Relaxed surfaces of CsSb9Te7Hf8Si16Nb8 (P4mm)

Miller indices refer to the conventional cell with roughly a = 7.3 Å, c = 21.5 Å. A slab's termination, or an adsorbate's site, needn't be the most stable one. Unless it was free, the lattice is the bulk crystal's, which may come from another functional.

A (203) slab (4 Cs, 32 Hf, 32 Nb, 36 Sb, 64 Si and 28 Te atoms), relaxed in r2SCAN+rVV10 with the first 81 atoms held:
196
Lattice="7.2804 0 0 0 48.5238 0 0 0 28.6056" pbc="T T F"
Sb 0 0.14 11.986
Te 3.64 0.26 12.047
Te 0 24.522 12.047
Si 0 20.571 12.091
Si 3.64 20.569 12.091
Te 3.64 24.551 12.062
Si 0 44.831 12.095
Si 3.64 44.829 12.093
Hf 0 8.909 12.33
Hf 3.64 8.909 12.33
Hf 0 33.185 12.337
Hf 3.64 33.171 12.33
Nb 1.821 13.343 12.527
Nb 5.46 13.343 12.527
Nb 1.821 37.605 12.526
Nb 5.46 37.605 12.526
Nb 0 17.98 12.826
Nb 3.64 17.973 12.822
Nb 0 42.235 12.822
Nb 3.64 42.237 12.823
Hf 1.824 22.428 13.025
Hf 5.456 22.428 13.025
Hf 1.824 46.686 13.032
Hf 5.456 46.686 13.032
Te 1.821 6.813 13.311
Te 5.459 6.813 13.311
Si 1.82 10.754 13.26
Si 5.46 10.754 13.26
Te 1.821 31.074 13.313
Te 5.459 31.074 13.313
Si 1.821 35.017 13.261
Si 5.46 35.017 13.261
Cs 0 3.376 13.618
Si 1.822 19.751 13.718
Si 5.458 19.751 13.718
Si 1.822 44.011 13.717
Si 5.459 44.011 13.717
Sb 1.82 16.096 13.914
Sb 5.46 16.096 13.914
Sb 1.82 40.358 13.914
Sb 5.46 40.358 13.914
Sb 0 13.593 14.691
Sb 3.64 13.594 14.692
Sb 0 37.856 14.691
Sb 3.64 37.855 14.691
Si 0 9.936 14.886
Si 3.64 9.934 14.885
Si 0 34.198 14.886
Si 3.64 34.196 14.885
Sb 0 22.763 15.237
Si 0 18.931 15.346
Si 3.64 18.929 15.344
Te 3.64 22.883 15.297
Si 0 43.195 15.342
Si 3.64 43.192 15.341
Te 0 47.145 15.297
Te 3.64 47.175 15.312
Hf 0 7.285 15.588
Hf 3.64 7.27 15.58
Hf 0 31.532 15.58
Hf 3.64 31.532 15.58
Nb 1.821 11.705 15.777
Nb 5.46 11.705 15.777
Nb 1.821 35.966 15.778
Nb 5.46 35.966 15.778
Nb 0 16.334 16.073
Nb 3.64 16.336 16.074
Nb 0 40.604 16.077
Nb 3.64 40.596 16.073
Hf 1.824 20.785 16.283
Hf 5.456 20.785 16.283
Hf 1.824 45.051 16.275
Hf 5.456 45.051 16.275
Si 1.821 9.117 16.511
Si 5.46 9.117 16.511
Si 1.82 33.377 16.51
Si 5.46 33.377 16.51
Te 1.821 5.174 16.563
Te 5.459 5.174 16.563
Te 1.821 29.437 16.561
Te 5.459 29.437 16.561
Sb 0 24.121 7.627
Te 3.64 48.336 7.57
Sb 0 16.993 8.1
Sb 3.64 16.972 8.086
Sb 0 41.212 8.081
Sb 3.64 41.255 8.135
Te 0 1.493 8.434
Si 0 13.153 8.493
Si 3.64 13.155 8.489
Si 0 37.404 8.489
Si 3.64 37.407 8.488
Si 0 21.814 8.609
Te 3.64 25.969 8.663
Si 3.64 46.174 8.842
Si 3.64 22.05 8.916
Si 0 46.271 8.906
Hf 0 10.59 9.284
Hf 3.64 10.591 9.281
Nb 1.82 14.998 9.317
Nb 5.461 14.998 9.317
Hf 0 34.848 9.283
Hf 3.64 34.842 9.287
Nb 1.819 39.249 9.318
Nb 5.461 39.249 9.318
Nb 0 19.607 9.691
Nb 3.64 19.596 9.669
Nb 3.64 43.823 9.662
Nb 0 43.854 9.676
Hf 1.917 24.007 9.789
Hf 5.363 24.007 9.789
Hf 1.734 48.242 9.786
Hf 5.546 48.242 9.786
Te 1.821 8.454 9.91
Te 5.46 8.454 9.91
Te 1.815 32.696 9.907
Te 5.465 32.696 9.907
Si 1.821 12.452 10.02
Si 5.459 12.452 10.02
Si 1.821 36.706 10.02
Si 5.46 36.706 10.02
Si 1.824 21.357 10.439
Si 5.456 21.357 10.439
Si 1.816 45.615 10.452
Si 5.464 45.615 10.452
Sb 1.827 17.682 10.567
Sb 5.454 17.682 10.567
Sb 1.807 41.935 10.578
Sb 5.474 41.935 10.578
Cs 0 28.35 10.822
Sb 0 15.246 11.432
Sb 3.64 15.242 11.431
Sb 0 39.498 11.432
Sb 3.64 39.504 11.434
Si 0 11.598 11.708
Si 3.64 11.597 11.707
Si 0 35.861 11.706
Si 3.64 35.857 11.705
Si 1.817 18.081 16.896
Si 5.463 18.081 16.896
Si 1.822 42.35 16.891
Si 5.458 42.35 16.891
Sb 1.82 14.436 17.174
Sb 5.46 14.436 17.174
Sb 1.819 38.702 17.173
Sb 5.461 38.702 17.173
Sb 0 11.987 18.037
Sb 3.64 11.996 18.03
Sb 0 36.253 18.036
Sb 3.64 36.266 18.032
Si 3.64 8.322 18.146
Cs 0 25.561 18.054
Si 0 32.601 18.148
Si 3.64 32.588 18.144
Si 0 8.334 18.152
Si 0 17.229 18.577
Si 3.64 17.227 18.585
Si 0 41.496 18.584
Si 3.64 41.505 18.584
Cs 0 0.951 18.678
Te 0 21.24 18.743
Te 3.64 21.242 18.729
Sb 0 45.482 18.657
Te 3.64 45.488 18.709
Hf 3.64 5.639 18.866
Hf 0 5.655 18.869
Nb 1.831 10.072 18.932
Nb 5.449 10.072 18.932
Hf 0 29.928 18.863
Hf 3.64 29.906 18.857
Nb 1.832 34.338 18.928
Nb 5.448 34.338 18.928
Nb 0 14.684 19.289
Nb 3.64 14.683 19.289
Hf 1.82 19.092 19.325
Hf 5.46 19.092 19.325
Nb 0 38.944 19.284
Nb 3.64 38.953 19.289
Hf 1.803 43.376 19.324
Hf 5.477 43.376 19.324
Si 1.822 7.647 19.688
Si 5.458 7.647 19.688
Si 1.822 31.918 19.687
Si 5.459 31.918 19.687
Si 1.814 16.53 20.109
Si 5.466 16.53 20.109
Si 1.818 40.793 20.101
Si 5.463 40.793 20.101
Te 1.822 3.952 20.239
Te 5.458 3.952 20.239
Te 1.82 28.212 20.227
Te 5.461 28.212 20.227
Sb 1.821 12.697 20.51
Sb 5.459 12.697 20.51
Sb 1.823 36.963 20.507
Sb 5.458 36.963 20.507

A (112) slab (3 Cs, 24 Hf, 24 Nb, 27 Sb, 48 Si and 21 Te atoms), relaxed in r2SCAN+rVV10 with the first 74 atoms held:
147
Lattice="10.296 0 0 0 23.9873 0 0 0 32.224" pbc="T T F"
Te 0 7.166 12.843
Te 5.148 7.168 12.84
Nb 2.575 13.22 12.868
Nb 7.721 13.22 12.868
Si 1.287 10.878 13.18
Si 3.861 10.877 13.179
Si 6.435 10.877 13.179
Si 9.009 10.878 13.18
Sb 0 14.302 13.382
Sb 5.148 14.302 13.382
Hf 2.574 8.458 13.455
Hf 7.722 8.458 13.455
Cs 5.148 3.415 13.908
Hf 0 21.856 14.115
Hf 5.148 21.851 14.127
Sb 2.574 16.004 14.191
Sb 7.722 16.004 14.191
Si 1.289 19.425 14.39
Si 3.862 19.422 14.392
Si 6.434 19.422 14.392
Si 9.008 19.425 14.39
Nb 0 17.081 14.703
Nb 5.148 17.076 14.7
Te 2.574 23.145 14.735
Te 7.722 23.145 14.735
Te 2.572 6.062 15.166
Te 7.724 6.062 15.166
Nb 0 12.115 15.193
Nb 5.148 12.115 15.192
Si 1.287 9.772 15.504
Si 3.861 9.774 15.505
Si 6.435 9.774 15.505
Si 9.009 9.772 15.504
Sb 2.574 13.197 15.707
Sb 7.722 13.197 15.707
Hf 0 7.353 15.78
Hf 5.148 7.368 15.787
Hf 2.58 20.749 16.446
Hf 7.716 20.749 16.446
Sb 0 14.899 16.516
Sb 5.148 14.899 16.516
Si 1.289 18.319 16.718
Si 3.862 18.318 16.714
Si 6.434 18.318 16.714
Si 9.008 18.319 16.718
Nb 2.574 15.969 17.024
Nb 7.722 15.969 17.024
Sb 0 21.919 17.002
Te 5.148 22.07 17.074
Te 0 4.958 17.489
Te 5.148 4.957 17.492
Nb 2.573 11.01 17.517
Nb 7.723 11.01 17.517
Si 1.287 8.667 17.829
Si 3.861 8.669 17.83
Si 6.435 8.669 17.83
Si 9.009 8.667 17.829
Sb 0 12.093 18.032
Sb 5.148 12.092 18.032
Hf 2.574 6.249 18.104
Hf 7.722 6.249 18.104
Cs 0 1.205 18.558
Sb 2.574 13.794 18.841
Sb 7.722 13.794 18.841
Hf 0 19.642 18.776
Hf 5.148 19.647 18.765
Si 1.286 17.212 19.041
Si 3.859 17.216 19.04
Si 6.437 17.216 19.04
Si 9.01 17.212 19.041
Nb 0 14.866 19.35
Nb 5.148 14.872 19.353
Te 2.574 20.935 19.384
Te 7.722 20.935 19.384
Te 0 9.651 8.046
Te 5.148 9.711 8.059
Nb 2.574 15.409 8.448
Nb 7.722 15.409 8.448
Sb 0 16.398 8.45
Sb 5.148 16.407 8.463
Si 1.306 13.185 8.576
Si 3.835 13.19 8.576
Si 6.461 13.19 8.576
Si 8.99 13.185 8.576
Hf 2.573 10.754 8.842
Hf 7.723 10.754 8.842
Cs 0 5.899 9.066
Sb 2.579 18.41 9.438
Sb 7.717 18.41 9.438
Nb 0 19.192 10.213
Nb 5.148 19.219 10.214
Te 2.574 8.33 10.482
Te 7.722 8.33 10.482
Nb 0 14.359 10.601
Nb 5.148 14.354 10.599
Si 1.292 12.034 10.849
Si 9.004 12.034 10.849
Si 3.854 12.03 10.851
Si 6.442 12.03 10.851
Hf 0 9.603 11.081
Hf 5.148 9.587 11.058
Sb 2.575 15.467 11.119
Sb 7.721 15.467 11.119
Sb 5.148 23.677 11.456
Te 0 23.935 11.622
Sb 0 17.054 11.824
Sb 5.148 17.061 11.821
Hf 2.568 22.789 11.985
Hf 7.728 22.789 11.985
Si 1.297 20.455 12.053
Si 3.852 20.461 12.07
Si 6.444 20.461 12.07
Si 8.999 20.455 12.053
Nb 2.575 18.143 12.411
Nb 7.721 18.143 12.411
Nb 0 9.957 19.752
Nb 5.148 9.951 19.756
Si 1.306 7.71 20.118
Si 3.849 7.695 20.119
Si 6.447 7.695 20.119
Si 8.99 7.71 20.118
Hf 0 5.402 20.222
Hf 5.148 5.371 20.216
Sb 2.575 10.856 20.467
Sb 7.721 10.856 20.467
Te 2.559 4.265 20.594
Te 7.738 4.265 20.594
Hf 2.571 18.567 21.15
Hf 7.725 18.567 21.15
Si 1.288 16.123 21.288
Si 3.842 16.13 21.287
Si 6.454 16.13 21.287
Si 9.008 16.123 21.288
Sb 0 12.814 21.572
Sb 5.148 12.834 21.606
Nb 2.572 13.838 21.595
Nb 7.724 13.838 21.595
Sb 5.148 19.705 21.709
Te 0 19.834 21.79
Hf 0 17.343 23.326
Hf 5.148 17.344 23.352
Si 1.271 14.981 23.473
Si 3.857 14.993 23.465
Si 6.439 14.993 23.465
Si 9.025 14.981 23.473
Te 2.567 18.22 24.168
Te 7.729 18.22 24.168

A (112) slab (5 Cs, 40 Hf, 40 Nb, 45 Sb, 80 Si and 35 Te atoms), relaxed in r2SCAN+rVV10 with the first 74 atoms held:
245
Lattice="10.296 0 0 0 23.9873 0 0 0 41.5233" pbc="T T F"
Te 0 4.958 17.489
Te 5.148 4.957 17.492
Nb 2.573 11.01 17.517
Nb 7.723 11.01 17.517
Si 1.287 8.667 17.829
Si 3.861 8.669 17.83
Si 6.435 8.669 17.83
Si 9.009 8.667 17.829
Sb 0 12.093 18.032
Sb 5.148 12.092 18.032
Hf 2.574 6.249 18.104
Hf 7.722 6.249 18.104
Cs 0 1.205 18.558
Sb 2.574 13.794 18.841
Sb 7.722 13.794 18.841
Hf 0 19.642 18.776
Hf 5.148 19.647 18.765
Si 1.286 17.212 19.041
Si 3.859 17.216 19.04
Si 6.437 17.216 19.04
Si 9.01 17.212 19.041
Nb 0 14.866 19.35
Nb 5.148 14.872 19.353
Te 2.574 20.935 19.384
Te 7.722 20.935 19.384
Te 2.576 3.853 19.816
Te 7.72 3.853 19.816
Nb 0 9.906 19.842
Nb 5.148 9.905 19.843
Si 1.287 7.564 20.154
Si 3.861 7.562 20.154
Si 6.435 7.562 20.154
Si 9.009 7.564 20.154
Hf 5.148 5.144 20.429
Hf 0 5.159 20.436
Sb 2.574 10.987 20.356
Sb 7.722 10.987 20.356
Hf 2.568 18.539 21.096
Hf 7.728 18.539 21.096
Sb 0 12.69 21.165
Sb 5.148 12.689 21.166
Si 1.286 16.108 21.364
Si 3.859 16.11 21.367
Si 6.437 16.11 21.367
Si 9.01 16.108 21.364
Nb 2.574 13.759 21.674
Nb 7.722 13.759 21.674
Sb 5.148 19.709 21.651
Te 0 19.861 21.724
Te 0 2.747 22.142
Te 5.148 2.748 22.139
Nb 2.575 8.8 22.167
Nb 7.721 8.8 22.167
Si 1.287 6.459 22.48
Si 3.861 6.457 22.479
Si 6.435 6.457 22.479
Si 9.009 6.459 22.48
Sb 0 9.882 22.681
Sb 5.148 9.883 22.681
Hf 2.574 4.039 22.754
Hf 7.722 4.039 22.754
Cs 5.148 22.983 23.207
Hf 0 17.437 23.415
Hf 5.148 17.432 23.426
Sb 2.574 11.585 23.49
Sb 7.722 11.585 23.49
Si 1.289 15.006 23.69
Si 3.862 15.003 23.691
Si 6.434 15.003 23.691
Si 9.008 15.006 23.69
Nb 0 12.662 24.002
Nb 5.148 12.656 24
Te 2.574 18.726 24.034
Te 7.722 18.726 24.034
Te 0 9.683 8.038
Te 5.148 9.748 8.054
Nb 2.576 15.415 8.483
Nb 7.72 15.415 8.483
Sb 0 16.372 8.462
Sb 5.148 16.419 8.51
Si 1.301 13.198 8.602
Si 3.84 13.202 8.603
Si 6.456 13.202 8.603
Si 8.995 13.198 8.602
Hf 2.572 10.774 8.854
Hf 7.724 10.774 8.854
Cs 0 5.91 9.045
Sb 2.575 18.383 9.452
Sb 7.721 18.383 9.452
Nb 0 19.165 10.209
Nb 5.148 19.197 10.196
Te 2.576 8.338 10.459
Te 7.72 8.338 10.459
Nb 0 14.359 10.639
Nb 5.148 14.355 10.635
Si 1.296 12.045 10.87
Si 3.85 12.04 10.87
Si 6.446 12.04 10.87
Si 9 12.045 10.87
Hf 0 9.617 11.071
Hf 5.148 9.596 11.052
Sb 2.576 15.451 11.156
Sb 7.72 15.451 11.156
Sb 5.148 23.551 11.288
Te 0 23.861 11.495
Sb 0 17.041 11.847
Sb 5.148 17.054 11.846
Hf 2.567 22.747 11.919
Hf 7.729 22.747 11.919
Si 1.304 20.42 12.04
Si 8.992 20.42 12.04
Si 3.847 20.42 12.059
Si 6.449 20.42 12.059
Nb 2.573 18.114 12.431
Nb 7.723 18.114 12.431
Te 0 7.177 12.788
Te 5.148 7.168 12.796
Nb 2.576 13.214 12.923
Nb 7.72 13.214 12.923
Si 1.282 10.882 13.17
Si 3.867 10.88 13.164
Si 6.429 10.88 13.164
Si 9.014 10.882 13.17
Hf 2.577 8.457 13.426
Hf 7.719 8.457 13.426
Sb 0 14.294 13.436
Sb 5.148 14.298 13.432
Hf 0 21.839 14.048
Hf 5.148 21.823 14.06
Cs 5.148 2.686 14.223
Sb 2.573 15.989 14.234
Sb 7.723 15.989 14.234
Si 1.281 19.42 14.378
Si 3.869 19.415 14.383
Si 6.427 19.415 14.383
Si 9.015 19.42 14.378
Te 2.596 23.266 14.645
Te 7.701 23.266 14.645
Nb 0 17.077 14.739
Nb 5.148 17.074 14.733
Te 2.58 6.048 15.149
Te 7.716 6.048 15.149
Nb 0 12.101 15.204
Nb 5.148 12.103 15.201
Si 1.292 9.763 15.49
Si 3.856 9.768 15.49
Si 6.44 9.768 15.49
Si 9.004 9.763 15.49
Sb 2.574 13.188 15.735
Sb 7.722 13.188 15.735
Hf 0 7.346 15.765
Hf 5.148 7.356 15.767
Hf 2.584 20.765 16.438
Hf 7.712 20.765 16.438
Sb 0 14.897 16.528
Sb 5.148 14.897 16.527
Si 1.293 18.33 16.716
Si 3.858 18.326 16.714
Si 6.438 18.326 16.714
Si 9.003 18.33 16.716
Sb 0 21.925 16.934
Nb 2.573 15.976 17.046
Nb 7.723 15.976 17.046
Te 5.148 22.09 17.015
Te 2.574 1.636 24.503
Te 7.722 1.636 24.503
Nb 0 7.694 24.49
Nb 5.148 7.695 24.492
Si 1.286 5.362 24.808
Si 3.86 5.365 24.809
Si 6.436 5.365 24.809
Si 9.01 5.362 24.808
Sb 2.574 8.783 24.997
Sb 7.722 8.783 24.997
Hf 0 2.923 25.069
Hf 5.148 2.941 25.075
Sb 0 10.474 25.799
Sb 5.148 10.474 25.806
Hf 2.575 16.338 25.753
Hf 7.721 16.338 25.753
Si 1.288 13.902 26.017
Si 3.861 13.898 26.016
Si 6.435 13.898 26.016
Si 9.008 13.902 26.017
Nb 2.574 11.549 26.319
Nb 7.722 11.549 26.319
Sb 0 17.543 26.319
Te 5.148 17.634 26.377
Te 0 0.427 26.812
Te 5.148 0.441 26.818
Nb 2.571 6.612 26.797
Nb 7.725 6.612 26.797
Si 1.273 4.279 27.111
Si 3.872 4.279 27.115
Si 6.424 4.279 27.115
Si 9.023 4.279 27.111
Hf 2.571 1.876 27.438
Hf 7.725 1.876 27.438
Sb 0 7.719 27.368
Sb 5.148 7.711 27.372
Sb 2.577 9.295 28.135
Sb 7.719 9.295 28.135
Hf 0 15.235 28.088
Hf 5.148 15.233 28.091
Si 1.281 12.792 28.318
Si 3.865 12.795 28.321
Si 6.431 12.795 28.321
Si 9.015 12.792 28.318
Nb 0 10.434 28.62
Nb 5.148 10.437 28.636
Cs 0 20.593 28.567
Te 2.567 16.494 28.698
Te 7.729 16.494 28.698
Nb 5.148 5.548 29.058
Nb 0 5.562 29.056
Si 1.299 3.324 29.406
Si 3.855 3.307 29.41
Si 6.441 3.307 29.41
Si 8.997 3.324 29.406
Hf 0 1.005 29.515
Hf 5.148 0.973 29.516
Sb 2.577 6.435 29.764
Sb 7.719 6.435 29.764
Te 2.558 23.893 29.978
Te 7.738 23.893 29.978
Hf 2.573 14.129 30.447
Hf 7.723 14.129 30.447
Si 1.29 11.688 30.565
Si 3.839 11.696 30.568
Si 6.457 11.696 30.568
Si 9.006 11.688 30.565
Sb 0 8.372 30.841
Sb 5.148 8.429 30.946
Nb 2.569 9.402 30.89
Nb 7.727 9.402 30.89
Sb 5.148 15.289 31.026
Te 0 15.403 31.096
Hf 0 12.901 32.611
Hf 5.148 12.911 32.635
Si 1.268 10.545 32.754
Si 9.028 10.545 32.754
Si 3.861 10.568 32.753
Si 6.435 10.568 32.753
Te 2.566 13.771 33.462
Te 7.73 13.771 33.462

A (212) slab (4 Cs, 32 Hf, 32 Nb, 36 Sb, 64 Si and 28 Te atoms), relaxed in r2SCAN+rVV10 with the first 74 atoms held:
196
Lattice="16.2794 0 0 3.2559 22.6226 0 0 0 28.7506" pbc="T T F"
Nb 1.628 1.237 12.192
Nb 9.768 1.239 12.192
Te 8.14 18.127 12.215
Sb 16.279 18.256 12.177
Sb 4.07 2.607 12.63
Sb 12.21 2.607 12.63
Hf 10.584 19.729 12.578
Hf 18.727 19.731 12.585
Si 4.883 7.925 12.732
Si 13.024 7.927 12.731
Si 8.953 21.954 12.763
Si 17.094 21.955 12.767
Sb 6.512 4.647 12.867
Sb 14.651 4.647 12.867
Hf 3.256 10.14 12.916
Hf 11.396 10.14 12.916
Cs 16.279 14.785 13.22
Nb 8.954 6.028 13.302
Nb 17.094 6.028 13.301
Te 5.697 11.744 13.286
Te 13.836 11.743 13.284
Si 7.326 8.159 13.512
Si 15.465 8.159 13.511
Si 3.257 22.191 13.543
Si 11.398 22.189 13.543
Nb 6.512 1.699 13.753
Nb 14.651 1.707 13.751
Te 4.884 18.563 13.784
Te 13.024 18.595 13.774
Hf 7.32 20.198 14.141
Hf 15.464 20.201 14.148
Sb 0.814 3.076 14.189
Sb 8.954 3.076 14.189
Si 1.628 8.394 14.291
Si 9.768 8.396 14.29
Si 5.697 22.425 14.322
Si 13.838 22.426 14.324
Sb 3.256 5.116 14.426
Sb 11.396 5.115 14.426
Hf 8.14 10.608 14.475
Hf 16.279 10.592 14.48
Te 2.444 12.212 14.844
Te 10.582 12.211 14.842
Nb 5.698 6.497 14.862
Nb 13.837 6.497 14.861
Si 4.882 0.035 15.104
Si 13.022 0.037 15.103
Si 4.07 8.63 15.07
Si 12.21 8.63 15.07
Nb 3.256 2.176 15.31
Nb 11.396 2.174 15.31
Te 17.907 19.064 15.333
Sb 9.768 19.193 15.295
Sb 5.698 3.545 15.748
Sb 13.837 3.545 15.748
Hf 4.072 20.666 15.696
Hf 12.215 20.668 15.703
Si 6.512 8.864 15.849
Si 7.327 0.27 15.885
Si 15.464 0.269 15.881
Si 14.651 8.862 15.85
Sb 8.14 5.584 15.985
Sb 16.279 5.584 15.985
Hf 4.884 11.077 16.034
Hf 13.024 11.077 16.034
Cs 9.768 15.722 16.338
Nb 2.443 6.965 16.42
Nb 10.582 6.965 16.419
Te 7.324 12.68 16.402
Te 15.465 12.681 16.404
Si 8.953 9.096 16.629
Si 17.094 9.097 16.63
Si 1.63 0.503 16.661
Si 9.769 0.505 16.661
Sb 6.658 19.251 8.029
Sb 8.252 3.092 8.134
Sb 16.37 3.096 8.126
Te 7.51 9.878 8.341
Te 15.649 9.862 8.342
Te 14.855 18.036 8.361
Hf 5.024 8.732 8.632
Hf 13.162 8.726 8.627
Nb 2.337 4.661 8.79
Nb 10.483 4.661 8.793
Si 9.054 6.729 9.049
Si 17.191 6.73 9.047
Si 4.949 21.051 9.02
Si 13.123 21.126 9.003
Nb 8.158 0.318 9.229
Nb 16.311 0.317 9.214
Sb 2.523 1.528 9.313
Sb 10.645 1.547 9.308
Sb 4.941 3.827 9.5
Sb 13.085 3.799 9.508
Si 3.297 6.939 9.575
Si 11.436 6.939 9.583
Hf 17.053 18.939 9.641
Hf 8.917 19.026 9.715
Si 15.504 21.211 9.715
Si 7.356 21.219 9.771
Hf 1.647 9.179 9.927
Hf 9.785 9.183 9.933
Te 4.03 10.918 9.998
Te 12.17 10.899 9.999
Te 3.369 17.932 10.234
Te 11.425 17.94 10.24
Nb 7.399 5.096 10.251
Nb 15.539 5.095 10.251
Si 5.741 7.116 10.446
Si 13.883 7.116 10.447
Si 9.767 21.388 10.432
Si 17.907 21.367 10.425
Nb 13.047 0.834 10.709
Nb 4.924 0.86 10.704
Hf 13.879 19.309 10.916
Sb 7.327 2.225 11.03
Sb 15.46 2.213 11.018
Hf 5.733 19.399 11.056
Si 8.156 7.45 11.227
Si 16.298 7.449 11.227
Cs 5.792 14.939 11.177
Si 12.201 21.514 11.232
Sb 1.665 4.095 11.328
Sb 9.804 4.095 11.333
Hf 6.547 9.667 11.313
Hf 14.685 9.67 11.312
Si 4.055 21.52 11.262
Te 8.936 11.307 11.702
Te 17.082 11.293 11.705
Nb 4.081 5.536 11.783
Nb 12.223 5.534 11.782
Si 2.469 7.654 11.972
Si 10.608 7.654 11.974
Si 6.519 21.798 12.038
Si 14.67 21.767 12.005
Nb 8.136 2.656 16.849
Nb 16.275 2.65 16.848
Te 6.526 19.532 16.899
Te 14.667 19.505 16.912
Sb 2.403 4.11 17.287
Sb 10.544 4.11 17.285
Hf 8.945 21.132 17.295
Hf 17.083 21.13 17.314
Si 4.043 0.754 17.412
Si 12.179 0.755 17.415
Si 3.257 9.309 17.404
Si 11.399 9.306 17.404
Sb 4.903 5.978 17.587
Sb 13.043 5.978 17.586
Hf 9.756 11.519 17.734
Hf 17.893 11.521 17.735
Nb 7.307 7.412 17.941
Nb 15.447 7.411 17.94
Si 5.662 9.481 17.998
Si 13.801 9.476 17.996
Si 6.486 1.038 18.161
Si 14.62 1.033 18.157
Te 12.231 12.888 18.345
Nb 4.836 3.125 18.373
Nb 12.977 3.126 18.372
Te 4.087 12.885 18.366
Cs 18.133 16.354 18.383
Sb 3.289 20.048 18.571
Te 11.443 20.01 18.625
Hf 5.697 21.609 18.732
Hf 13.847 21.617 18.729
Si 8.226 9.632 18.929
Si 16.363 9.63 18.926
Si 0.828 1.253 19.005
Si 8.967 1.254 19.01
Hf 6.618 11.814 19.036
Hf 14.743 11.805 19.039
Sb 7.297 4.372 19.143
Sb 15.433 4.367 19.151
Sb 1.616 6.668 19.28
Sb 9.756 6.671 19.28
Nb 4.17 7.902 19.429
Nb 12.309 7.9 19.429
Si 2.455 9.759 19.645
Si 10.598 9.758 19.645
Si 3.221 1.458 19.718
Si 11.367 1.455 19.723
Nb 1.741 3.535 19.843
Nb 9.884 3.537 19.84
Te 8.745 13.205 19.987
Te 16.873 13.13 20.085
Te 8.033 20.785 20.176
Te 16.149 20.796 20.198
Hf 10.445 22.206 20.159
Hf 18.593 22.176 20.154
Si 6.27 9.224 20.255
Si 14.407 9.227 20.256
Si 5.711 1.753 20.38
Si 13.858 1.76 20.372
Sb 3.946 5.069 20.558
Sb 12.084 5.07 20.562

A (111) slab (3 Cs, 24 Hf, 24 Nb, 27 Sb, 48 Si and 21 Te atoms), relaxed in r2SCAN+rVV10 with the first 61 atoms held:
147
Lattice="10.296 0 0 5.148 22.2684 0 0 0 31.1578" pbc="T T F"
Sb 7.722 20.81 12.675
Sb 12.87 20.81 12.675
Si 3.861 15.586 12.757
Si 6.435 15.586 12.757
Si 9.009 15.584 12.756
Si 11.583 15.584 12.756
Nb 10.296 21.964 12.949
Nb 5.148 21.97 12.951
Te 5.148 11.885 13.202
Te 10.296 11.886 13.199
Hf 7.722 13.276 13.531
Hf 12.87 13.276 13.531
Hf 2.58 3.652 13.89
Hf 7.716 3.652 13.89
Sb 10.296 4.912 14.189
Te 5.148 5.076 14.228
Nb 5.148 17.215 14.467
Nb 10.296 17.216 14.466
Si 1.289 1.333 14.663
Si 3.862 1.331 14.66
Si 6.434 1.331 14.66
Si 9.008 1.333 14.663
Sb 7.722 18.381 14.743
Sb 12.87 18.381 14.743
Cs 10.296 8.439 15.027
Sb 5.148 20.215 15.179
Sb 10.296 20.215 15.179
Si 3.861 14.989 15.26
Si 6.435 14.989 15.26
Si 9.009 14.991 15.261
Si 11.583 14.991 15.261
Nb 7.722 21.367 15.453
Nb 12.87 21.367 15.453
Te 7.72 11.291 15.704
Te 12.872 11.291 15.704
Hf 5.148 12.681 16.035
Hf 10.296 12.698 16.039
Hf 5.148 3.059 16.388
Hf 10.296 3.056 16.4
Te 2.574 4.448 16.724
Te 7.722 4.448 16.724
Nb 7.721 16.62 16.971
Nb 12.871 16.62 16.971
Si 1.286 0.736 17.166
Si 3.859 0.739 17.164
Si 6.437 0.739 17.164
Si 9.01 0.736 17.166
Sb 5.148 17.786 17.248
Sb 10.296 17.786 17.248
Sb 7.722 19.62 17.684
Sb 12.87 19.62 17.684
Si 3.861 14.394 17.765
Si 6.435 14.394 17.765
Si 9.009 14.396 17.766
Si 11.583 14.396 17.766
Nb 5.148 20.774 17.958
Nb 10.296 20.78 17.959
Te 5.148 10.696 18.207
Te 10.296 10.695 18.21
Hf 7.722 12.086 18.539
Hf 12.87 12.086 18.539
Te 5.148 13.946 7.788
Te 10.296 13.96 7.791
Sb 5.148 5.271 8.346
Te 10.296 5.584 8.465
Hf 7.721 14.511 8.786
Hf 12.871 14.511 8.786
Hf 2.569 4.645 9.143
Hf 7.727 4.645 9.143
Sb 7.722 19.461 9.523
Sb 12.87 19.461 9.523
Nb 5.148 18.377 9.619
Nb 10.296 18.375 9.618
Si 1.286 2.358 9.739
Si 3.878 2.363 9.731
Si 6.418 2.363 9.731
Si 9.01 2.358 9.739
Sb 5.148 21.489 9.996
Sb 10.296 21.486 9.984
Si 3.845 16.259 10.313
Si 6.451 16.259 10.313
Si 8.993 16.256 10.314
Si 11.599 16.256 10.314
Nb 2.574 0.223 10.535
Nb 7.722 0.223 10.535
Cs 5.148 8.755 10.518
Te 7.714 12.412 10.601
Te 12.878 12.412 10.601
Hf 5.148 13.899 11.021
Hf 10.296 13.893 11.016
Hf 5.148 4.177 11.367
Hf 10.296 4.19 11.354
Te 2.592 5.749 11.678
Te 7.704 5.749 11.678
Nb 7.722 17.838 12.024
Nb 12.87 17.838 12.024
Si 1.302 1.904 12.17
Si 3.848 1.901 12.177
Si 6.448 1.901 12.177
Si 8.994 1.904 12.17
Sb 5.148 19.064 12.232
Sb 10.296 19.065 12.23
Hf 2.565 2.484 18.957
Hf 7.731 2.484 18.957
Sb 5.148 3.697 19.23
Te 10.296 3.862 19.27
Nb 5.148 16.055 19.48
Nb 10.296 16.052 19.481
Si 1.283 0.115 19.662
Si 3.86 0.119 19.667
Si 6.436 0.119 19.667
Si 9.013 0.115 19.662
Sb 7.723 17.259 19.796
Sb 12.869 17.259 19.796
Cs 5.148 7.337 20.063
Si 3.852 13.866 20.205
Si 6.444 13.866 20.205
Si 9.003 13.858 20.206
Si 11.589 13.858 20.206
Sb 5.148 18.948 20.189
Sb 10.296 18.95 20.186
Nb 7.722 20.181 20.41
Nb 12.87 20.181 20.41
Te 2.586 10.282 20.973
Te 7.71 10.282 20.973
Hf 5.148 11.645 21.02
Hf 10.296 11.62 21.022
Hf 10.296 1.839 21.345
Hf 5.148 1.825 21.37
Te 2.569 2.943 21.946
Te 7.727 2.943 21.946
Nb 7.724 15.47 21.883
Nb 12.868 15.47 21.883
Si 6.398 21.779 22.118
Si 9.041 21.765 22.123
Si 11.551 21.765 22.123
Si 14.194 21.779 22.118
Si 3.858 13.378 22.608
Si 6.438 13.378 22.608
Si 9.009 13.37 22.606
Si 11.583 13.37 22.606
Sb 5.148 16.187 22.558
Sb 10.296 16.195 22.558
Nb 5.148 19.679 22.758
Nb 10.296 19.668 22.757
Sb 7.72 18.626 22.932
Sb 12.872 18.626 22.932
